Relaxed structures from a DFT study of a Si dangling bond (backed by two Si and one Ge) near the interface of HfO2/SiO2 on Si0.5Ge0.5(001) strained to Si

They can include metastable forms and reference structures, such as a clean host or a free molecule. Learned potentials proposed many of the starting structures, and made any amorphous part.

A reaction's end (Ge40H5Hf33O130Si82, net moment 1 μB), relaxed in HSE06:
290
Lattice="10.8885 0 0 0 10.8885 0 1.0953 -0.3708 38.3968" pbc="T T T"
O 2.831 2.747 0.028
O 8.195 8.242 0.032
Si 9.444 9.268 0.143
Si 4.023 3.85 0.168
Si 4.023 9.429 0.249
Si 1.595 1.722 0.28
Si 7.197 7.003 0.333
Si 1.949 7.052 0.256
Si 7.413 1.7 0.443
Si 9.048 3.442 0.435
H 9.659 5.813 0.467
Si 2.839 0.096 1.512
Si 5.638 2.745 1.545
Si 8.514 5.503 1.499
Si 0.171 8.09 1.457
Si 8.466 0.004 1.607
Si 3.01 5.479 1.579
Ge 5.574 8.2 1.556
Ge 0.049 2.762 1.685
Si 4.246 1.393 2.929
Ge 1.533 9.511 2.88
Ge 7.007 4.102 2.994
Ge 1.522 4.196 2.972
Ge 4.297 6.819 3.046
Si 9.754 6.829 3.014
Ge 6.995 9.573 2.968
Ge 9.744 1.291 3.13
Si 5.575 0.027 4.349
Si 2.897 2.752 4.306
Si 8.371 2.74 4.412
Si 0.166 5.492 4.43
Si 2.913 8.223 4.361
Si 8.365 8.179 4.351
Ge 5.679 5.475 4.46
Ge 0.263 10.823 4.465
Ge 1.608 1.412 5.813
Ge 6.975 1.367 5.754
Ge 4.206 4.093 5.776
Si 9.719 4.098 5.801
Ge 1.571 6.848 5.772
Ge 9.675 9.512 5.818
Si 4.263 9.554 5.778
Ge 7.053 6.867 5.851
Si 2.949 0.021 7.196
Si 8.354 0.044 7.179
Ge 5.612 2.738 7.181
Si 11.054 2.735 7.193
Si 8.393 5.446 7.21
Si 2.921 5.507 7.186
Si 5.602 8.201 7.197
Ge 11.07 8.159 7.227
Ge 4.266 1.384 8.634
Si 9.695 1.375 8.578
Ge 1.565 4.117 8.562
Ge 6.992 4.111 8.607
Si 4.271 6.823 8.59
Ge 7.022 9.549 8.579
Ge 1.566 9.564 8.608
Ge 9.696 6.804 8.659
Ge 5.681 0.03 10.035
Si 11 -0.008 9.965
Si 8.342 2.705 9.977
Si 2.948 2.818 9.991
Si 5.595 5.461 9.993
Si 2.946 8.181 9.979
Si 8.357 8.209 10.031
Ge 11.092 5.439 10.056
Ge 1.547 1.38 11.232
Si 4.299 4.127 11.445
Ge 9.628 4.076 11.409
Ge 6.971 6.818 11.386
Ge 1.593 6.863 11.427
Ge 4.303 9.524 11.41
Si 9.685 9.551 11.441
Ge 7.036 1.397 11.502
Si 2.927 0.099 12.639
Ge 11.046 2.643 12.704
Si 2.98 5.522 12.818
Si 8.305 5.48 12.81
Si 11.053 8.197 12.798
Si 8.339 -0.046 12.912
Si 5.619 2.756 12.872
Ge 5.671 8.179 12.909
Ge 1.553 4.084 14.008
Ge 1.619 9.617 14.028
Si 4.243 1.323 14.15
Si 9.691 6.831 14.158
Ge 9.744 1.291 14.255
Ge 6.966 4.134 14.3
Ge 4.211 6.886 14.378
Ge 7.034 9.527 14.473
Si 10.893 5.229 15.335
Si 2.638 2.517 15.365
Si 0.55 0.198 15.509
Si 8.697 2.988 15.483
Si 3.27 8.801 15.519
Si 5.056 10.448 15.503
Si 5.851 5.778 15.653
Si 8.262 7.839 15.767
O 1.566 1.408 15.904
O 9.809 4.117 15.928
O 7.058 6.787 16.074
H 0.747 5.873 16.438
O 3.089 3.303 16.715
O 8.158 2.231 16.822
H 5.295 0.037 16.894
O 11.221 10.282 16.92
O 2.508 8.696 16.995
O 5.147 5.411 17.069
O 8.958 8.067 17.244
Si 1.309 9.379 17.868
Si 7.879 2.727 18.334
Si 2.609 3.374 18.258
O 6.489 3.55 18.264
O 10.069 5.915 18.326
O 1.091 3.983 18.373
Si 5.327 4.648 18.468
Si 9.823 7.504 18.508
O 11.257 8.249 18.535
O 9.251 3.478 18.799
O 2.683 1.895 18.878
O 3.835 4.203 18.949
Si 10.532 4.491 18.963
O 1.991 10.257 19.04
O 7.498 1.496 19.281
O 5.944 5.579 19.639
Si 2.089 0.768 19.852
O 9.045 7.758 19.938
O 0.588 1.277 20.222
O 6.692 10.079 20.298
O 10.75 4.714 20.535
Si 7.559 0.549 20.573
O 9.152 0.26 20.773
Si 6.404 5.191 21.144
O 2.961 0.61 21.194
Si 10.413 1.036 21.385
O 7.846 4.537 21.409
Si 9.226 7.991 21.537
Hf 6.025 8.802 21.623
O 5.303 4.163 21.778
O 6.402 6.664 21.84
O 10.39 8.944 21.929
O 7.096 1.214 21.96
O 3.279 5.77 22
Hf 9.74 4.469 22.148
O 10.056 2.417 22.228
O 4.181 8.238 22.209
O 9.34 6.577 22.382
O 7.882 8.564 22.357
O 2.873 3.162 22.51
Si 3.911 4.38 22.532
O 1.587 7.712 22.478
O 11.063 0.281 22.664
Si 3.046 7.199 22.701
O 5.443 10.265 22.903
Hf 3.162 1.047 23.109
O 11.302 4.813 23.475
Hf 0.725 9.241 23.453
O 2.62 9.968 23.606
Hf 7.607 6.644 23.653
Hf 6.605 0.856 23.851
O 4.917 1.946 23.902
O 1.606 1.826 24.049
O 3.865 4.613 24.184
O 6.498 5.02 24.154
Hf 10.46 1.549 24.281
O 8.43 1.991 24.33
O 8.881 4.875 24.269
O 3.378 7.222 24.372
O 5.91 7.618 24.375
Hf 1.867 3.837 24.505
Hf 4.471 9.202 24.452
O 11.49 7.834 24.985
Hf 10.452 6.038 25.058
O 8.758 7.447 25.11
O 10.665 10.616 25.061
O 6.247 10.163 25.219
Hf 7.525 3.616 25.341
Hf 5.071 5.928 25.32
O 3.738 0.339 25.391
O 11.029 3.073 25.587
O 1.403 5.491 25.782
O 6.6 1.685 25.854
Hf 4.564 2.196 26.036
O 2.739 3.011 26.218
O 5.612 4.015 26.259
Hf 2.184 7.322 26.337
O 3.736 8.781 26.351
O 6.727 6.272 26.656
O 3.782 6.034 26.836
O 8.637 9.769 26.849
O 9.816 6 26.933
Hf 6.853 -0.242 27.08
Hf 8.33 7.583 27.11
Hf 10.556 10.43 27.115
O 1.484 0.776 27.182
O 8.014 3.757 27.235
O 1.308 9.123 27.199
Hf 3.047 10.475 27.237
O 9.957 1.458 27.367
Hf 0.964 2.713 27.487
O 4.719 0.9 27.672
O 6.532 8.825 27.884
Hf 6.539 4.919 28.224
O 10.002 7.934 28.35
O 1.969 6.903 28.393
O 7.288 1.141 28.507
O 10.413 3.915 28.529
O 2.269 3.786 28.646
Hf 8.9 2.498 28.704
O 4.936 3.68 28.792
Hf 3.405 5.469 28.819
O 8.054 6.172 28.872
Hf 9.986 5.858 29.075
O 5.245 6.397 29.17
O 2.799 9.719 29.198
O 10.651 10.328 29.194
Hf 0.86 8.51 29.303
Hf 5.623 1.882 29.528
O 0.949 1.869 29.684
O 7.326 3.466 29.734
Hf 5.796 8.333 29.712
O 5.434 10.486 29.972
O 3.758 1.51 30.222
O 11.095 6.935 30.439
Hf 2.383 2.971 30.53
O 9.295 1.869 30.591
O 2.921 5.105 30.702
O 7.408 8.204 30.692
Hf 3.639 10.368 30.846
Hf 10.922 0.484 30.907
O 9.574 4.642 31.091
O 4.442 8.482 31.216
O 0.931 9.356 31.21
O 5.883 2.494 31.569
Hf 7.958 3.239 31.722
O 1.975 0.844 31.925
O 1.095 3.682 31.995
Si 10.614 4.487 32.306
Si 7.746 8.406 32.255
O 3.541 3.387 32.385
O 7.104 4.92 32.406
O 9.204 7.849 32.519
Hf 11.193 7.861 32.47
O 9.909 0.095 32.599
O 2.431 7.211 32.588
O 7.495 9.953 32.619
Si 4.859 2.597 32.838
Hf 2.548 5.185 32.785
O 11.273 5.806 32.947
O 7.845 1.705 32.956
O 3.248 9.838 33.018
O 6.543 7.591 33.076
Si 8.437 0.242 33.239
O 4.279 1.118 33.203
Si 2.774 0.469 33.313
O 4.769 5.953 33.265
Hf 4.094 7.952 33.282
O 9.808 3.575 33.415
Si 6.416 5.941 33.413
O 5.453 3.308 34.179
O 11.22 8.711 34.262
O 1.951 0.769 34.63
O 2.492 5.205 34.745
O 7.229 5.841 34.822
O 8.277 0.043 34.856
Si 10.013 3.407 35.075
O 3.469 7.618 35.142
O 11.542 2.863 35.413
O 8.831 2.458 35.599
O 9.651 4.878 35.62
O 9.314 7.439 35.575
O 3.512 2.516 35.662
Si 5.135 2.78 35.704
Si 10.802 8.127 35.697
O 6.221 1.557 35.827
Si 1.985 1.93 35.77
Si 8.522 6.046 35.795
Si 2.496 6.456 35.764
Si 7.825 1.207 35.877
O 11.877 6.977 36.045
O 5.462 3.768 36.961
O 10.866 9.195 36.951
O 1.905 1.22 37.222
O 2.909 5.895 37.234
O 7.885 5.988 37.284
O 8.115 0.707 37.375
H 5.723 9.591 37.397
H 10.603 3.451 37.486
O 3.97 7.964 38.25
